Relaxed structures from a DFT study of interstitial Ta at the 30° Shockley partial in Si (Fd-3m)

They can include metastable forms and reference structures, such as a clean host or a free molecule. Learned potentials proposed many of the starting structures, and made any amorphous part.

The defect in the dipole's cell (Si576Ta, net moment 1 μB), relaxed in r2SCAN:
577
Lattice="20.5541 -18.8822 0.9265 19.5229 18.8822 -0.7957 0 0 15.3992" pbc="T T T"
Si 11.993 9.029 -0.32
Si 27.567 9.819 -0.263
Si 16.5 5.888 -0.151
Si 25.388 6.668 -0.17
Si 25.362 9.017 -0.184
Si 14.232 9.809 -0.204
Si 14.257 12.177 -0.184
Si 16.549 3.532 -0.085
Si 23.221 3.529 -0.074
Si 23.176 5.882 -0.122
Si 18.726 6.667 -0.122
Si 18.706 9.024 -0.138
Si 20.93 9.806 -0.133
Si 20.938 12.162 -0.105
Si 23.158 12.948 -0.131
Si 16.499 12.953 -0.117
Si 23.192 15.304 -0.066
Si 21.014 2.74 -0.047
Si 16.557 15.313 -0.044
Si 18.8 16.107 -0.019
Si 12.379 -0.411 0.141
Si 18.913 -0.398 0.081
Si 14.55 0.389 0.067
Si 21.117 0.386 0.06
Si 12.422 -2.778 0.265
Si 25.758 -2.747 0.251
Si 28.087 -6.664 0.4
Si 10.284 -6.028 0.431
Si 10.281 -3.721 0.434
Si 30.324 -3.452 0.438
Si 30.321 -5.841 0.5
Si 8.048 -6.73 0.557
Si 5.876 -2.775 0.672
Si 32.593 -2.726 0.815
Si 5.95 -0.393 0.849
Si 3.786 0.408 0.939
Si 39.548 -0.407 1.065
Si 37.356 0.401 1.116
Si 4.066 2.763 1.159
Si 6.333 3.53 1.242
Si 32.802 -0.386 1.279
Si 6.379 5.894 1.317
Si 33.195 3.601 1.377
Si 33.196 5.99 1.44
Si 8.627 6.647 1.517
Si 30.871 2.836 1.646
Si 28.723 6.703 1.622
Si 28.685 9.045 1.634
Si 10.876 9.84 1.577
Si 9.184 -0.623 1.718
Si 10.949 2.693 1.68
Si 13.136 5.879 1.68
Si 26.517 5.898 1.744
Si 15.357 9.03 1.735
Si 24.342 2.744 1.849
Si 13.173 3.516 1.762
Si 26.54 3.546 1.77
Si 19.844 5.881 1.812
Si 15.367 6.668 1.758
Si 22.062 6.663 1.803
Si 22.038 9.016 1.788
Si 17.589 9.809 1.783
Si 24.254 9.797 1.751
Si 24.254 12.146 1.776
Si 17.606 12.169 1.811
Si 19.835 12.953 1.828
Si 28.822 -0.399 1.939
Si 24.477 0.389 1.937
Si 17.679 2.744 1.863
Si 19.896 3.526 1.868
Si 19.885 15.311 1.899
Si 22.111 16.106 1.883
Si 15.596 -0.4 2.041
Si 22.272 -0.4 1.976
Si 11.245 0.367 2.037
Si 17.801 0.391 2.003
Si 17.977 -16.113 2.085
Si 20.201 -15.318 2.068
Si 20.248 -12.961 2.146
Si 20.179 -3.533 2.111
Si 15.725 -2.753 2.127
Si 22.396 -2.753 2.116
Si 15.87 -12.153 2.2
Si 22.476 -12.179 2.164
Si 15.838 -9.807 2.223
Si 22.489 -9.82 2.194
Si 18.049 -9.019 2.188
Si 24.72 -9.043 2.241
Si 18.021 -6.669 2.177
Si 24.707 -6.682 2.22
Si 13.572 -5.906 2.241
Si 20.237 -5.887 2.168
Si 13.527 -3.552 2.192
Si 26.897 -3.536 2.217
Si 11.372 -9.051 2.32
Si 26.937 -5.897 2.298
Si 9.168 -2.883 2.328
Si 29.12 -2.72 2.296
Si 30.873 0.597 2.275
Si 29.201 -9.852 2.4
Si 11.371 -6.715 2.366
Si 31.449 -6.66 2.46
Si 6.942 -5.96 2.501
Si 6.96 -3.62 2.547
Si 33.698 -5.905 2.657
Si 33.739 -3.54 2.728
Si 7.254 0.365 2.697
Si 36.007 -2.77 2.812
Si 2.715 -0.407 2.858
Si 0.525 0.4 2.909
Si 36.279 -0.412 3.033
Si 34.109 0.384 3.119
Si 7.477 2.706 3.15
Si 34.249 2.731 3.311
Ta 32.028 4.44 3.429
Si 32.118 6.859 3.445
Si 9.748 3.433 3.536
Si 9.754 5.824 3.476
Si 11.993 9.03 3.531
Si 29.647 3.653 3.551
Si 29.788 5.992 3.563
Si 11.989 6.649 3.577
Si 14.231 9.814 3.648
Si 27.583 9.803 3.587
Si 14.317 2.736 3.728
Si 27.558 2.706 3.72
Si 16.495 5.883 3.699
Si 23.186 5.882 3.725
Si 18.721 6.665 3.728
Si 25.398 6.67 3.676
Si 18.706 9.023 3.71
Si 25.368 9.02 3.666
Si 20.93 9.806 3.716
Si 14.251 12.184 3.671
Si 20.944 12.164 3.742
Si 23.167 12.949 3.716
Si 16.493 12.956 3.737
Si 27.685 0.35 3.843
Si 21.025 2.742 3.801
Si 16.542 3.526 3.767
Si 23.233 3.528 3.777
Si 16.545 15.316 3.811
Si 23.214 15.307 3.779
Si 18.785 16.108 3.837
Si 18.956 -0.395 3.919
Si 25.506 -0.417 3.915
Si 14.438 0.385 3.948
Si 21.16 0.389 3.899
Si 21.279 -16.115 3.99
Si 16.898 -15.301 4.022
Si 23.52 -15.322 4.018
Si 19.058 -2.748 4.026
Si 12.225 -0.43 4.047
Si 16.938 -12.953 4.112
Si 23.579 -12.963 4.093
Si 19.151 -12.169 4.084
Si 19.15 -9.813 4.111
Si 21.373 -9.034 4.116
Si 21.35 -6.678 4.102
Si 16.908 -5.888 4.104
Si 23.574 -5.903 4.13
Si 16.849 -3.537 4.051
Si 23.518 -3.549 4.065
Si 12.414 -2.776 4.123
Si 25.737 -2.76 4.105
Si 25.821 -12.188 4.159
Si 25.844 -9.821 4.181
Si 12.496 -9.737 4.242
Si 14.736 -9.024 4.161
Si 14.698 -6.675 4.155
Si 28.09 -6.663 4.25
Si 28.084 -9.042 4.298
Si 10.242 -5.915 4.293
Si 30.328 -5.844 4.348
Si 10.223 -3.554 4.3
Si 30.339 -3.457 4.285
Si 8.045 -6.731 4.408
Si 5.917 -2.794 4.513
Si 32.621 -2.737 4.649
Si 6.13 -0.431 4.636
Si 3.923 0.391 4.743
Si 30.92 0.616 4.722
Si 32.972 -0.4 5.016
Si 39.488 -0.405 4.953
Si 37.295 0.402 5.015
Si 4.084 2.755 4.999
Si 6.347 3.519 5.075
Si 6.387 5.887 5.158
Si 30.913 2.849 5.39
Si 33.212 3.612 5.36
Si 33.174 6.029 5.408
Si 8.633 6.645 5.362
Si 10.875 9.841 5.428
Si 10.922 2.68 5.544
Si 13.128 5.869 5.532
Si 28.705 6.698 5.517
Si 28.681 9.04 5.507
Si 13.158 3.501 5.615
Si 26.501 5.896 5.601
Si 15.362 6.66 5.608
Si 22.062 6.662 5.648
Si 15.356 9.024 5.583
Si 22.037 9.015 5.636
Si 17.589 9.805 5.631
Si 24.253 9.794 5.601
Si 24.249 12.143 5.63
Si 28.98 -0.365 5.704
Si 17.683 2.745 5.708
Si 24.328 2.741 5.718
Si 19.898 3.527 5.715
Si 26.521 3.544 5.66
Si 19.845 5.881 5.658
Si 17.61 12.165 5.656
Si 19.84 12.952 5.674
Si 19.893 15.31 5.74
Si 22.122 16.106 5.722
Si 15.631 -0.401 5.846
Si 17.827 0.392 5.824
Si 24.439 0.388 5.837
Si 17.958 -16.111 5.937
Si 20.188 -15.318 5.93
Si 22.243 -0.403 5.857
Si 20.244 -12.96 6.003
Si 22.472 -12.174 6.019
Si 15.858 -12.144 6.049
Si 22.489 -9.814 6.045
Si 18.048 -9.017 6.042
Si 18.019 -6.667 6.033
Si 20.234 -5.888 6.021
Si 13.533 -3.557 6.04
Si 20.175 -3.535 5.965
Si 15.73 -2.755 5.969
Si 22.39 -2.755 5.971
Si 11.088 0.348 5.987
Si 15.836 -9.801 6.082
Si 24.722 -9.035 6.094
Si 24.714 -6.672 6.07
Si 13.576 -5.91 6.086
Si 26.948 -5.882 6.145
Si 26.914 -3.515 6.064
Si 29.15 -2.696 6.134
Si 29.202 -9.854 6.249
Si 11.37 -9.059 6.2
Si 11.374 -6.723 6.178
Si 31.445 -6.658 6.315
Si 9.141 -2.873 6.306
Si 6.935 -5.962 6.355
Si 6.942 -3.625 6.425
Si 33.69 -5.897 6.516
Si 33.728 -3.528 6.595
Si 35.992 -2.766 6.672
Si 2.777 -0.406 6.654
Si 0.584 0.399 6.718
Si 7.089 0.393 6.65
Si 36.155 -0.402 6.927
Si 9.14 -0.621 6.96
Si 33.939 0.401 7.037
Si 7.448 2.723 7.02
Si 34.194 2.755 7.233
Si 9.748 5.829 7.329
Si 32.013 6.741 7.305
Si 9.732 3.441 7.391
Si 29.838 3.559 7.372
Si 29.828 5.913 7.406
Si 11.985 6.649 7.427
Si 11.993 9.029 7.379
Si 27.564 9.816 7.435
Si 16.5 5.888 7.548
Si 25.379 6.665 7.528
Si 25.359 9.014 7.518
Si 14.233 9.81 7.495
Si 14.258 12.177 7.514
Si 27.842 0.42 7.637
Si 14.331 2.736 7.574
Si 27.654 2.765 7.566
Si 16.55 3.532 7.614
Si 23.215 3.529 7.634
Si 23.169 5.881 7.579
Si 18.726 6.667 7.577
Si 18.707 9.024 7.561
Si 20.93 9.805 7.566
Si 20.938 12.162 7.594
Si 23.158 12.947 7.568
Si 16.5 12.953 7.582
Si 23.192 15.303 7.633
Si 25.632 -0.396 7.735
Si 21.011 2.739 7.656
Si 16.558 15.312 7.654
Si 18.8 16.106 7.68
Si 21.292 -16.116 7.835
Si 12.379 -0.412 7.84
Si 18.912 -0.399 7.782
Si 14.55 0.389 7.767
Si 21.115 0.385 7.762
Si 16.884 -15.306 7.888
Si 23.532 -15.324 7.859
Si 23.586 -12.965 7.937
Si 19.147 -12.17 7.939
Si 16.839 -3.537 7.904
Si 23.531 -3.535 7.913
Si 19.047 -2.751 7.878
Si 16.926 -12.949 7.964
Si 25.827 -12.194 8.004
Si 19.151 -9.813 7.963
Si 25.847 -9.825 8.029
Si 14.709 -9.033 8.015
Si 21.374 -9.03 7.967
Si 14.683 -6.684 8.009
Si 21.357 -6.673 7.952
Si 16.894 -5.89 7.956
Si 23.582 -5.893 7.979
Si 12.421 -2.779 7.965
Si 25.757 -2.746 7.952
Si 12.49 -9.804 8.113
Si 28.085 -9.042 8.146
Si 28.087 -6.661 8.101
Si 10.284 -6.03 8.14
Si 10.281 -3.723 8.137
Si 30.326 -3.447 8.141
Si 30.322 -5.838 8.201
Si 8.047 -6.732 8.255
Si 5.876 -2.775 8.37
Si 32.596 -2.719 8.523
Si 5.951 -0.394 8.548
Si 3.786 0.408 8.639
Si 39.551 -0.408 8.763
Si 37.36 0.398 8.814
Si 4.066 2.763 8.86
Si 6.334 3.529 8.942
Si 32.815 -0.378 8.981
Si 6.381 5.894 9.016
Si 33.098 3.623 9.149
Si 33.133 5.96 9.19
Si 8.629 6.647 9.216
Si 30.894 2.875 9.341
Si 28.696 6.719 9.32
Si 28.685 9.057 9.335
Si 10.877 9.84 9.276
Si 9.184 -0.623 9.416
Si 10.95 2.693 9.379
Si 13.137 5.879 9.379
Si 26.501 5.896 9.443
Si 15.357 9.029 9.434
Si 13.173 3.516 9.46
Si 26.539 3.544 9.491
Si 19.841 5.881 9.513
Si 15.368 6.667 9.457
Si 22.058 6.663 9.504
Si 22.036 9.015 9.489
Si 17.589 9.809 9.482
Si 24.252 9.796 9.452
Si 24.253 12.145 9.475
Si 17.606 12.168 9.51
Si 19.836 12.952 9.528
Si 28.826 -0.38 9.643
Si 24.474 0.391 9.641
Si 17.677 2.744 9.564
Si 24.343 2.744 9.556
Si 19.893 3.526 9.571
Si 19.886 15.31 9.598
Si 22.112 16.105 9.582
Si 15.595 -0.4 9.741
Si 22.27 -0.401 9.678
Si 11.245 0.367 9.736
Si 17.8 0.391 9.704
Si 17.971 -16.114 9.791
Si 20.196 -15.318 9.774
Si 20.177 -3.535 9.812
Si 15.724 -2.753 9.828
Si 22.394 -2.753 9.817
Si 20.25 -12.96 9.851
Si 15.825 -12.154 9.902
Si 22.478 -12.178 9.867
Si 15.824 -9.806 9.929
Si 22.49 -9.819 9.894
Si 18.041 -9.025 9.89
Si 24.722 -9.04 9.942
Si 18.017 -6.672 9.878
Si 24.709 -6.678 9.92
Si 13.57 -5.904 9.943
Si 20.234 -5.89 9.868
Si 13.527 -3.552 9.892
Si 26.901 -3.528 9.917
Si 26.94 -5.891 9.998
Si 9.167 -2.881 10.028
Si 29.124 -2.706 9.997
Si 30.885 0.616 9.956
Si 29.202 -9.852 10.1
Si 11.381 -9.05 10.058
Si 11.371 -6.716 10.077
Si 31.45 -6.66 10.159
Si 6.942 -5.96 10.2
Si 6.96 -3.62 10.245
Si 33.7 -5.907 10.357
Si 33.744 -3.542 10.429
Si 7.254 0.365 10.396
Si 36.011 -2.773 10.512
Si 2.716 -0.408 10.557
Si 0.525 0.398 10.609
Si 36.288 -0.418 10.733
Si 34.123 0.382 10.826
Si 7.479 2.706 10.849
Si 34.201 2.765 11.004
Si 32.028 6.723 11.131
Si 9.749 3.432 11.235
Si 29.785 3.718 11.235
Si 9.755 5.824 11.175
Si 11.993 9.029 11.23
Si 29.789 6.026 11.25
Si 11.989 6.648 11.276
Si 14.232 9.812 11.347
Si 27.58 9.81 11.288
Si 14.316 2.736 11.428
Si 27.648 2.769 11.413
Si 16.494 5.884 11.4
Si 23.182 5.882 11.427
Si 18.72 6.665 11.429
Si 25.393 6.673 11.377
Si 18.705 9.023 11.41
Si 25.367 9.022 11.367
Si 20.929 9.806 11.416
Si 14.253 12.18 11.37
Si 20.944 12.164 11.442
Si 23.167 12.949 11.416
Si 16.494 12.954 11.437
Si 27.694 0.401 11.539
Si 21.024 2.742 11.503
Si 16.541 3.526 11.467
Si 23.231 3.528 11.479
Si 16.546 15.313 11.513
Si 23.214 15.307 11.478
Si 18.787 16.106 11.537
Si 18.954 -0.396 11.619
Si 25.522 -0.399 11.613
Si 14.437 0.386 11.648
Si 21.158 0.389 11.599
Si 21.278 -16.117 11.693
Si 16.884 -15.31 11.737
Si 23.521 -15.322 11.719
Si 19.056 -2.749 11.726
Si 12.225 -0.429 11.747
Si 16.92 -12.954 11.808
Si 23.585 -12.963 11.792
Si 19.142 -12.171 11.782
Si 19.148 -9.814 11.811
Si 21.372 -9.033 11.815
Si 21.351 -6.677 11.801
Si 16.903 -5.891 11.804
Si 23.576 -5.898 11.83
Si 16.848 -3.539 11.752
Si 23.524 -3.542 11.764
Si 12.414 -2.774 11.823
Si 25.743 -2.747 11.804
Si 25.825 -12.188 11.858
Si 12.508 -9.828 11.946
Si 25.846 -9.821 11.88
Si 14.714 -9.027 11.863
Si 14.693 -6.679 11.855
Si 28.092 -6.662 11.949
Si 28.085 -9.041 11.997
Si 10.24 -5.907 11.996
Si 30.33 -5.843 12.046
Si 10.222 -3.548 12.001
Si 30.341 -3.456 11.983
Si 8.044 -6.726 12.109
Si 5.917 -2.794 12.213
Si 32.626 -2.74 12.35
Si 6.131 -0.432 12.335
Si 3.924 0.39 12.443
Si 30.933 0.609 12.412
Si 32.982 -0.411 12.719
Si 39.491 -0.407 12.654
Si 37.297 0.396 12.718
Si 4.088 2.754 12.698
Si 6.349 3.519 12.774
Si 33.122 3.624 12.935
Si 6.389 5.887 12.858
Si 33.143 5.959 13.025
Si 30.929 2.863 13.059
Si 8.634 6.645 13.062
Si 10.875 9.84 13.127
Si 10.922 2.68 13.244
Si 13.127 5.869 13.233
Si 28.703 6.719 13.215
Si 28.689 9.056 13.207
Si 13.158 3.501 13.316
Si 26.544 3.545 13.341
Si 26.504 5.897 13.299
Si 15.361 6.66 13.308
Si 22.062 6.663 13.35
Si 15.355 9.023 13.283
Si 22.036 9.015 13.337
Si 17.589 9.805 13.332
Si 24.251 9.796 13.301
Si 24.248 12.144 13.33
Si 28.986 -0.361 13.389
Si 17.681 2.745 13.409
Si 24.345 2.744 13.412
Si 19.896 3.527 13.415
Si 19.845 5.882 13.359
Si 17.61 12.165 13.357
Si 19.84 12.951 13.375
Si 19.893 15.309 13.442
Si 22.122 16.106 13.422
Si 15.63 -0.4 13.546
Si 17.826 0.393 13.524
Si 24.442 0.391 13.534
Si 17.953 -16.116 13.648
Si 20.184 -15.318 13.631
Si 22.246 -0.402 13.555
Si 20.248 -12.96 13.696
Si 15.832 -12.152 13.75
Si 22.476 -12.174 13.714
Si 22.491 -9.814 13.744
Si 18.042 -9.024 13.741
Si 18.015 -6.672 13.731
Si 20.232 -5.89 13.72
Si 13.533 -3.556 13.74
Si 20.175 -3.536 13.664
Si 15.73 -2.754 13.669
Si 22.39 -2.754 13.67
Si 11.088 0.348 13.687
Si 15.827 -9.804 13.776
Si 24.724 -9.034 13.792
Si 24.715 -6.671 13.769
Si 13.576 -5.908 13.784
Si 26.949 -5.881 13.844
Si 26.916 -3.513 13.761
Si 29.152 -2.694 13.83
Si 29.203 -9.855 13.948
Si 11.387 -9.063 13.873
Si 11.378 -6.727 13.872
Si 31.445 -6.66 14.013
Si 9.14 -2.868 14.005
Si 6.935 -5.961 14.056
Si 6.942 -3.623 14.125
Si 33.691 -5.903 14.214
Si 33.729 -3.536 14.293
Si 35.992 -2.769 14.372
Si 2.777 -0.406 14.355
Si 0.584 0.398 14.419
Si 7.088 0.395 14.35
Si 36.152 -0.404 14.63
Si 9.139 -0.618 14.662
Si 33.935 0.399 14.738
Si 7.448 2.724 14.719
Si 34.166 2.76 14.817
Si 9.747 5.829 15.03
Si 32.032 6.716 14.969
Si 9.732 3.441 15.091
Si 29.864 3.549 15.069
Si 29.841 5.905 15.094
Si 11.985 6.649 15.128
Si 27.851 0.415 15.331
Si 14.33 2.736 15.274
Si 27.673 2.762 15.254
Si 25.636 -0.396 15.43
Si 21.297 -16.116 15.531
Si 16.868 -15.31 15.596
Si 23.535 -15.324 15.555
Si 23.586 -12.965 15.635
Si 19.151 -12.171 15.626
Si 21.357 -6.674 15.65
Si 16.84 -3.537 15.603
Si 23.532 -3.535 15.611
Si 19.048 -2.751 15.577
Si 16.933 -12.954 15.654
Si 25.827 -12.195 15.702
Si 19.153 -9.814 15.659
Si 25.846 -9.826 15.727
Si 14.713 -9.034 15.713
Si 21.375 -9.031 15.665
Si 14.684 -6.684 15.707
Si 16.894 -5.891 15.655
Si 23.583 -5.893 15.678
Si 12.499 -9.82 15.787
Si 28.084 -9.044 15.845
